Relaxed crystal structures

Co2TiSi (Fm-3m), no spin, relaxed in r2SCAN:
{"group": "Fm-3m", "cell": {"a": 5.677}, "sites": [["Co", "8c", 0.25, 0.25, 0.25], ["Ti", "4a", 0, 0, 0], ["Si", "4b", 0.5, 0.5, 0.5]]}

Ti2Co (I4/mcm), relaxed in r2SCAN:
{"group": "I4/mcm", "cell": {"a": 5.841, "c": 5.177}, "sites": [["Ti", "8h", 0.1749, 0.6749, 0], ["Co", "4a", 0, 0, 0.25]]}

Ti3Rh (Pm-3n), relaxed in r2SCAN:
{"group": "Pm-3n", "cell": {"a": 5.011}, "sites": [["Ti", "6c", 0.25, 0, 0.5], ["Rh", "2a", 0, 0, 0]]}

TiCo (Pm-3m), relaxed in PBEsol:
{"group": "Pm-3m", "cell": {"a": 2.94}, "sites": [["Ti", "1a", 0, 0, 0], ["Co", "1b", 0.5, 0.5, 0.5]]}
